Relaxed structures from a DFT study of the aqueous oxidation of the Si-Si bond of SiH2F-SiH3 (a cluster model of silicon) by peracetic acid; 3 further explicit waters, multistep oxidation

They can include metastable forms and fragments. Learned potentials proposed many of the starting structures.

The reactants' complex (2 C, 1 F, 15 H, 6 O and 2 Si atoms, singlet), relaxed in B3LYP-D4 in a continuum of water:
26
pbc="F F F"
F 3.618 -0.795 -2.673
Si 2.427 -0.479 -1.561
Si 0.616 -1.842 -2.174
O 0.579 0.133 0.127
O 0.593 -0.695 1.287
C -0.634 -1.17 1.606
C -0.542 -2.123 2.757
O -1.647 -0.865 1.012
O 0.645 2.504 1.078
O -2.346 0.937 -1.022
O -1.543 3.419 -0.194
H 2.202 0.974 -1.722
H 3.073 -0.817 -0.275
H 1.015 -2.78 -3.258
H -0.507 -1.005 -2.672
H 0.143 -2.642 -1.017
H -1.893 0.704 -1.847
H -0.696 -3.14 2.361
H -1.353 -1.902 3.465
H 0.433 -2.073 3.257
H 0.645 1.083 0.52
H 1.421 3.004 0.782
H -1.888 2.544 -0.509
H -1.984 0.313 -0.356
H -2.236 3.774 0.383
H -0.14 2.937 0.643

The products' complex (2 C, 1 F, 15 H, 6 O and 2 Si atoms, singlet), relaxed in B3LYP-D4 in a continuum of water:
26
pbc="F F F"
F 2.377 3.105 0.708
Si 1.085 2.23 0.258
Si 2.37 -0.508 -0.573
O 1.533 0.66 0.269
O -1.615 0.843 -0.567
C -1.326 -0.162 -1.372
C -1.111 0.253 -2.799
O -1.238 -1.326 -0.985
O -2.111 0.276 1.913
O 0.323 -0.642 2.705
O -0.573 -2.795 1.281
H 0.063 2.456 1.287
H 0.744 2.687 -1.098
H 1.92 -0.505 -1.983
H 3.819 -0.21 -0.502
H 2.078 -1.805 0.069
H 0.885 -0.176 2.062
H -2.035 0.708 -3.186
H -0.829 -0.609 -3.414
H -0.324 1.022 -2.841
H -1.804 0.553 0.393
H -2.364 1.098 2.362
H -1.239 0.013 2.31
H 0.108 -1.497 2.256
H 0.107 -3.401 0.95
H -0.844 -2.268 0.496

An intermediate (2 C, 1 F, 15 H, 6 O and 2 Si atoms, singlet), relaxed in B3LYP-D4 in a continuum of water:
26
pbc="F F F"
F 2.752 0.109 -0.075
Si 1.495 0.982 -0.852
Si 0.734 2.182 1.015
O -0.106 -1.755 2.431
O -0.433 -2.358 1.175
C -1.215 -1.579 0.401
C -1.566 -2.279 -0.876
O -1.576 -0.465 0.726
O -2.499 1.203 -1.299
O 2.478 -1.432 2.169
O -0.08 2.159 -1.942
H 0.737 -0.179 -1.357
H 2.343 1.68 -1.841
H -0.706 2.529 0.939
H 0.98 1.418 2.266
H 1.505 3.454 1.107
H 0.897 -1.643 2.335
H -1.083 -3.26 -0.956
H -1.259 -1.635 -1.713
H -2.66 -2.394 -0.915
H -3.062 1.892 -0.915
H -2.27 0.608 -0.549
H 2.638 -0.909 1.356
H 2.937 -2.274 2.026
H 0.024 2.106 -2.905
H -1.007 1.838 -1.75

An intermediate (2 C, 1 F, 15 H, 6 O and 2 Si atoms, singlet), relaxed in B3LYP-D4 in a continuum of water:
26
pbc="F F F"
F 3.29 -0.719 -2.525
Si 2.108 -0.406 -1.322
Si 0.528 -1.999 -2.02
O 0.72 0.172 0.073
O 0.671 -0.721 1.191
C -0.575 -1.124 1.497
C -0.553 -2.107 2.628
O -1.573 -0.746 0.913
O 0.684 2.431 1.015
O -2.206 1.033 -1.128
O -1.378 3.374 -0.096
H 1.884 1.011 -1.711
H 2.994 -0.704 -0.172
H -0.642 -1.311 -2.634
H 0.012 -2.815 -0.887
H 1.072 -2.943 -3.036
H -1.868 0.39 -0.464
H -0.769 -3.103 2.209
H -1.351 -1.852 3.338
H 0.421 -2.131 3.133
H 0.742 1.417 0.599
H 1.471 2.927 0.733
H -1.75 2.546 -0.51
H -1.728 0.822 -1.944
H -2.048 3.678 0.536
H -0.154 2.882 0.586
